Relaxed crystal structures

AlSeBr7 (Pc), relaxed in r2SCAN+rVV10:
{"group": "Pc", "cell": {"a": 6.527, "b": 6.46, "c": 14.573, "beta": 100.95}, "sites": [["Al", "2a", 0, 0.0078, 0], ["Se", "2a", 0.2809, 0.4239, 0.1635], ["Br", "2a", 0.1322, 0.372, 0.7658], ["Br", "2a", 0.335, 0.1243, 1.0008], ["Br", "2a", 0.4767, 0.1946, 0.2708], ["Br", "2a", 0.5514, 0.3651, 0.6335], ["Br", "2a", 0.7818, 0.1504, 0.8722], ["Br", "2a", 0.9053, 0.124, 0.1368], ["Br", "2a", 0.9747, 0.347, 0.4908]]}

AlTeF7 (C2/m), relaxed in r2SCAN+rVV10:
{"group": "C2/m", "cell": {"a": 7.039, "b": 6.977, "c": 11.348, "beta": 86.76}, "sites": [["Al", "4e", 0.25, 0.25, 0], ["Te", "4i", 0.7219, 0, 0.2958], ["F", "4i", 0.4762, 0, 0.2475], ["F", "8j", 0.6362, 0.1945, 0.4001], ["F", "8j", 0.2304, 0.281, 0.1581], ["F", "4i", 0.2964, 0, 1.0204], ["F", "4g", 0, 0.1996, 0]]}

AlOsNF6 (C2/m), relaxed in r2SCAN+rVV10:
{"group": "C2/m", "cell": {"a": 7.103, "b": 7.041, "c": 10.829, "beta": 78.85}, "sites": [["Al", "4e", 0.25, 0.25, 0], ["Os", "4i", 0.6012, 0, 0.2963], ["N", "4i", 0.3719, 0, 0.3075], ["F", "8j", 0.6653, 0.1826, 0.4068], ["F", "8j", 0.1961, 0.2914, 0.167], ["F", "4i", 0.2804, 0, 0.0289], ["F", "4g", 0, 0.21, 0]]}

AlOsNCl6 (Pc), relaxed in r2SCAN+rVV10:
{"group": "Pc", "cell": {"a": 6.235, "b": 5.762, "c": 13.751, "beta": 99.01}, "sites": [["Al", "2a", 0, 0.0148, 0], ["Os", "2a", 0.2984, 0.3537, 0.1655], ["N", "2a", 0.4378, 0.1773, 0.2422], ["Cl", "2a", 0.5465, 0.6242, 0.1342], ["Cl", "2a", 0.164, 0.6204, 0.2619], ["Cl", "2a", 0.3308, 0.1721, 0.0107], ["Cl", "2a", 0.9485, 0.1635, 0.1445], ["Cl", "2a", 1.0134, 0.6508, 0.999], ["Cl", "2a", 0.7815, 0.1487, 0.8841]]}

AlTeBr7 (Pc), relaxed in r2SCAN+rVV10:
{"group": "Pc", "cell": {"a": 6.674, "b": 6.648, "c": 14.836, "beta": 101.62}, "sites": [["Al", "2a", 0, 0.0144, 0], ["Te", "2a", 0.2807, 0.4298, 0.1554], ["Br", "2a", 0.1528, 0.3549, 0.7692], ["Br", "2a", 0.3334, 0.1206, 0.002], ["Br", "2a", 0.4833, 0.1976, 0.2711], ["Br", "2a", 0.5762, 0.3588, 0.6325], ["Br", "2a", 0.7818, 0.1614, 0.8799], ["Br", "2a", 0.9166, 0.1212, 0.1377], ["Br", "2a", 0.9831, 0.3316, 0.487]]}

AlSeF7 (P-1), relaxed in r2SCAN+rVV10:
{"group": "P-1", "cell": {"a": 4.979, "b": 4.987, "c": 10.132, "alpha": 81.01, "beta": 86.34, "gamma": 90.32}, "sites": [["Al", "1a", 0, 0, 0], ["Al", "1e", 0.5, 0.5, 0], ["Se", "2i", 0.3477, 0.8082, 0.2904], ["F", "2i", 0.3043, 0.8079, 0.9807], ["F", "2i", 0.1992, 0.2928, 0.0188], ["F", "2i", 0.9877, 0.8958, 0.177], ["F", "2i", 0.4852, 0.4896, 0.1779], ["F", "2i", 0.1426, 0.5513, 0.3647], ["F", "2i", 0.2166, 0.0177, 0.3963], ["F", "2i", 0.597, 0.7068, 0.3954]]}

AlSeF7 (P-1), relaxed in rev-vdW-DF2:
{"group": "P-1", "cell": {"a": 5.048, "b": 5.052, "c": 10.476, "alpha": 82.11, "beta": 86.62, "gamma": 90.13}, "sites": [["Al", "1a", 0, 0, 0], ["Al", "1e", 0.5, 0.5, 0], ["Se", "2i", 0.345, 0.8055, 0.2891], ["F", "2i", 0.3032, 0.8066, 0.9786], ["F", "2i", 0.2011, 0.2948, 0.0108], ["F", "2i", 1, 0.9117, 0.1731], ["F", "2i", 0.4727, 0.4927, 0.1735], ["F", "2i", 0.1317, 0.5557, 0.3584], ["F", "2i", 0.2218, 0.0203, 0.3948], ["F", "2i", 0.5938, 0.6942, 0.3913]]}

AlSF7 (P-1), relaxed in r2SCAN+rVV10:
{"group": "P-1", "cell": {"a": 5.019, "b": 4.946, "c": 9.655, "alpha": 80.55, "beta": 85.56, "gamma": 90.18}, "sites": [["Al", "1a", 0, 0, 0], ["Al", "1e", 0.5, 0.5, 0], ["S", "2i", 0.3329, 0.815, 0.296], ["F", "2i", 0.302, 0.8072, 0.9773], ["F", "2i", 0.2005, 0.289, 0.0256], ["F", "2i", 0.9802, 0.8816, 0.1851], ["F", "2i", 0.4866, 0.4939, 0.1867], ["F", "2i", 0.1561, 0.5743, 0.3741], ["F", "2i", 0.2097, 0.0253, 0.3873], ["F", "2i", 0.5683, 0.7456, 0.3933]]}
